Relaxed structures: Cmcm SnSe(010) on Imm2 SrSi6N8(100)

5 cells of SnSe(010) on 2 of SrSi6N8(100), with [10-2] along [010]; the film is strained by +1.2% and −2.1% in the plane and +0.4% along its normal. The learned potential PET-MAD placed the film on the substrate, for up to three pairs of terminations. DFT then relaxed up to 6 Å on each side of the interface, with the rest of the substrate held and the rest of the film rigid, and the same atoms of each slab alone.

The interface (80 N, 40 Se, 60 Si, 40 Sn and 10 Sr atoms), relaxed in r2SCAN+rVV10:
230
Lattice="0 9.2684 0 -9.6134 0 0 0 0 56" pbc="T T F"
N -9.262 4.637 6.557
N -4.455 4.637 6.557
Si -5.025 3.321 7.35
Si -0.218 3.321 7.35
N -6.465 2.546 7.376
N -1.658 2.546 7.376
Si -5.03 5.946 7.356
Si -0.223 5.946 7.356
N -6.464 6.727 7.376
N -1.658 6.727 7.376
N -8.914 2.849 8.738
N -4.107 2.849 8.738
Si -7.24 3.364 8.652
Si -2.433 3.364 8.652
Si -7.24 5.908 8.652
Si -2.434 5.908 8.652
N -8.914 6.42 8.742
N -4.107 6.42 8.742
Sr -4.868 9.264 9.015
Sr -0.062 9.264 9.015
N -6.558 2.812 10.196
N -1.751 2.812 10.196
N -6.556 6.452 10.198
N -1.75 6.452 10.198
Si -4.85 3.138 10.344
Si -0.044 3.138 10.344
Si -4.848 6.125 10.347
Si -0.042 6.125 10.347
N -6.997 9.266 10.376
N -2.191 9.266 10.376
N -9.308 4.631 11
N -4.501 4.631 11
Si -7.262 1.507 11.092
Si -2.456 1.507 11.092
Si -7.262 7.758 11.092
Si -2.455 7.758 11.092
N -8.972 1.814 11.248
N -4.166 1.814 11.248
N -8.972 7.451 11.251
N -4.166 7.451 11.251
Si -4.898 1.177 12.686
Si -0.091 1.177 12.686
N -6.56 1.702 12.686
N -1.753 1.702 12.686
Sr -7.21 4.634 12.686
Sr -2.404 4.634 12.686
N -6.56 7.567 12.686
N -1.753 7.567 12.686
Si -4.898 8.091 12.686
Si -0.091 8.091 12.686
N -8.967 1.829 14.118
N -4.16 1.829 14.118
N -8.967 7.439 14.118
N -4.16 7.439 14.118
Si -7.264 1.487 14.286
Si -2.457 1.487 14.286
N -9.346 4.634 14.324
N -4.539 4.634 14.324
Si -7.264 7.781 14.286
Si -2.457 7.781 14.286
N -6.942 0 14.98
N -2.136 0 14.98
Si -4.861 3.147 15.018
Si -0.054 3.147 15.018
Si -4.861 6.121 15.018
Si -0.054 6.121 15.018
N -6.564 2.805 15.187
N -1.757 2.805 15.187
N -6.564 6.463 15.187
N -1.757 6.463 15.187
Sr -4.807 0 16.618
Sr 0 0 16.618
N -8.963 2.933 16.618
N -4.156 2.933 16.618
Si -7.301 3.457 16.618
Si -2.495 3.457 16.618
Si -7.301 5.812 16.618
Si -2.495 5.812 16.618
N -8.963 6.336 16.618
N -4.156 6.336 16.618
N -6.564 2.805 18.049
N -1.757 2.805 18.049
N -6.564 6.463 18.049
N -1.757 6.463 18.049
Si -4.861 3.147 18.218
Si -0.054 3.147 18.218
Si -4.861 6.121 18.218
Si -0.054 6.121 18.218
N -6.942 0 18.255
N -2.136 0 18.255
Si -7.264 1.487 18.95
Si -2.457 1.487 18.95
N -9.346 4.634 18.912
N -4.539 4.634 18.912
Si -7.264 7.781 18.95
Si -2.457 7.781 18.95
N -8.967 1.829 19.118
N -4.16 1.829 19.118
N -8.967 7.439 19.118
N -4.16 7.439 19.118
Si -4.898 1.177 20.549
Si -0.091 1.177 20.549
N -6.56 1.702 20.549
N -1.753 1.702 20.549
Sr -7.21 4.634 20.549
Sr -2.404 4.634 20.549
N -6.56 7.567 20.549
N -1.753 7.567 20.549
Si -4.898 8.091 20.549
Si -0.091 8.091 20.549
N -8.967 1.824 21.961
N -4.171 1.819 21.994
N -4.162 7.449 21.992
N -8.963 7.459 21.979
Si -2.462 1.5 22.148
Si -7.26 1.516 22.158
N -9.313 4.64 22.214
N -4.532 4.64 22.171
Si -7.255 7.785 22.16
Si -2.454 7.756 22.151
N -6.967 0.018 22.88
Si -0.059 3.141 22.861
Si -4.861 3.166 22.892
Si -4.849 6.114 22.895
Si -0.025 6.134 22.897
N -2.183 9.263 22.871
N -6.563 2.837 23.041
N -1.766 2.812 23.032
N -1.742 6.435 23.019
N -6.536 6.492 23.064
Sr -4.751 0.032 24.265
Sr -0.045 0.011 24.292
N -8.927 2.826 24.415
N -4.176 2.935 24.492
Si -2.488 3.395 24.539
Si -7.307 3.484 24.502
Si -2.453 5.776 24.488
Si -7.259 5.88 24.537
N -4.127 6.3 24.496
N -8.91 6.458 24.475
N -1.702 2.615 25.834
N -1.688 6.541 25.806
N -6.588 2.802 25.892
Si -0.127 3.158 25.909
N -6.463 6.588 25.92
Si -0.067 6.099 26.035
Si -4.922 3.096 26.093
Si -4.84 6.082 26.097
N -9.271 4.58 26.546
N -4.461 4.587 26.83
Se -4.414 1.242 27.291
Sn -2.831 7.389 27.376
Se -0.924 9.128 27.436
Sn -7.805 2.442 27.646
Sn -7.819 6.883 27.604
Sn -2.062 2.188 28.074
Se -7 9.019 28.741
Se -7.206 4.71 28.954
Se -1.896 5.793 29.114
Sn -4.23 4.301 29.171
Sn -9.185 0.55 30.389
Se -3.007 0.293 30.811
Se -6.863 2.079 30.992
Se -5.012 6.055 31.167
Se -0.98 3.721 31.53
Se -8.88 7.397 31.505
Sn -5.518 8.873 31.49
Sn -7.409 4.817 31.768
Sn -1.79 6.392 31.809
Sn -3.372 2.693 31.945
Sn -5.201 1.147 34.539
Sn -9.046 3 34.539
Sn -3.278 4.854 34.539
Sn -7.123 6.708 34.539
Sn -1.355 8.561 34.539
Se -8.082 0.219 34.801
Se -2.314 2.073 34.801
Se -6.16 3.927 34.801
Se -0.392 5.78 34.801
Se -4.237 7.634 34.801
Se -5.198 1.146 37.251
Se -9.044 3 37.251
Se -3.276 4.854 37.251
Se -7.121 6.707 37.251
Se -1.353 8.561 37.251
Sn -8.087 0.219 37.514
Sn -2.319 2.073 37.514
Sn -6.164 3.926 37.514
Sn -0.396 5.78 37.514
Sn -4.241 7.634 37.514
Sn -3.278 0.22 40.43
Sn -7.123 2.074 40.43
Sn -1.355 3.927 40.43
Sn -5.201 5.781 40.43
Sn -9.046 7.635 40.43
Se -0.392 1.146 40.692
Se -4.237 3 40.692
Se -8.082 4.854 40.692
Se -2.314 6.707 40.692
Se -6.16 8.561 40.692
Se -3.276 0.22 43.142
Se -7.121 2.073 43.142
Se -1.353 3.927 43.142
Se -5.198 5.781 43.142
Se -9.044 7.634 43.142
Sn -0.396 1.146 43.405
Sn -4.241 3 43.405
Sn -8.087 4.853 43.405
Sn -2.319 6.707 43.405
Sn -6.164 8.561 43.405
Sn -5.587 1.274 46.35
Sn -9.432 3.127 46.35
Sn -3.664 4.981 46.35
Sn -7.51 6.835 46.35
Sn -1.742 8.688 46.35
Se -8.201 0.302 46.63
Se -2.433 2.156 46.63
Se -6.278 4.01 46.63
Se -0.51 5.863 46.63
Se -4.356 7.717 46.63
Se -5.307 1.222 49.053
Se -9.152 3.076 49.053
Se -3.384 4.929 49.053
Se -7.229 6.783 49.053
Se -1.461 8.637 49.053
Sn -8.437 0.315 49.339
Sn -2.669 2.168 49.339
Sn -6.514 4.022 49.339
Sn -0.746 5.876 49.339
Sn -4.591 7.729 49.339

The strained slab of Cmcm SnSe(010) alone (40 Se and 40 Sn atoms), relaxed in r2SCAN+rVV10:
80
Lattice="0 9.2684 0 -9.6134 0 0 0 0 34.56" pbc="T T F"
Sn -4.087 0.548 6.936
Sn -7.933 2.402 6.935
Sn -2.166 4.255 6.937
Sn -6.01 6.11 6.936
Sn -0.241 7.964 6.937
Se -0.961 1.455 7.221
Se -4.808 3.308 7.221
Se -8.652 5.161 7.222
Se -2.883 7.015 7.222
Se -6.729 8.869 7.221
Se -3.851 0.527 9.639
Se -7.696 2.382 9.638
Se -1.927 4.235 9.64
Se -5.773 6.088 9.64
Se -0.005 7.943 9.64
Sn -1.222 1.485 9.935
Sn -5.066 3.339 9.935
Sn -8.912 5.194 9.937
Sn -3.143 7.046 9.935
Sn -6.989 8.901 9.935
Sn -5.707 1.301 12.845
Sn -9.552 3.155 12.845
Sn -3.784 5.008 12.845
Sn -7.63 6.862 12.845
Sn -1.862 8.716 12.845
Se -8.589 0.374 13.108
Se -2.821 2.228 13.108
Se -6.666 4.081 13.108
Se -0.898 5.935 13.108
Se -4.743 7.788 13.108
Se -5.705 1.301 15.557
Se -9.55 3.155 15.557
Se -3.782 5.008 15.557
Se -7.627 6.862 15.557
Se -1.859 8.716 15.557
Sn -8.593 0.373 15.82
Sn -2.825 2.227 15.82
Sn -6.67 4.081 15.82
Sn -0.902 5.934 15.82
Sn -4.747 7.788 15.82
Sn -3.784 0.374 18.736
Sn -7.63 2.228 18.736
Sn -1.862 4.082 18.736
Sn -5.707 5.935 18.736
Sn -9.552 7.789 18.736
Se -0.898 1.301 18.999
Se -4.743 3.154 18.999
Se -8.589 5.008 18.999
Se -2.821 6.862 18.999
Se -6.666 8.715 18.999
Se -3.782 0.374 21.448
Se -7.627 2.228 21.448
Se -1.859 4.081 21.448
Se -5.705 5.935 21.448
Se -9.55 7.789 21.448
Sn -0.902 1.3 21.711
Sn -4.747 3.154 21.711
Sn -8.593 5.008 21.711
Sn -2.825 6.861 21.711
Sn -6.67 8.715 21.711
Sn -6.093 1.428 24.657
Sn -0.325 3.282 24.657
Sn -4.17 5.135 24.657
Sn -8.016 6.989 24.657
Sn -2.248 8.843 24.657
Se -8.707 0.457 24.936
Se -2.939 2.311 24.936
Se -6.785 4.164 24.936
Se -1.016 6.018 24.936
Se -4.862 7.872 24.936
Se -5.813 1.376 27.359
Se -0.045 3.23 27.359
Se -3.89 5.084 27.359
Se -7.736 6.937 27.359
Se -1.968 8.791 27.359
Sn -8.943 0.469 27.645
Sn -3.175 2.323 27.645
Sn -7.02 4.176 27.645
Sn -1.252 6.03 27.645
Sn -5.098 7.884 27.645
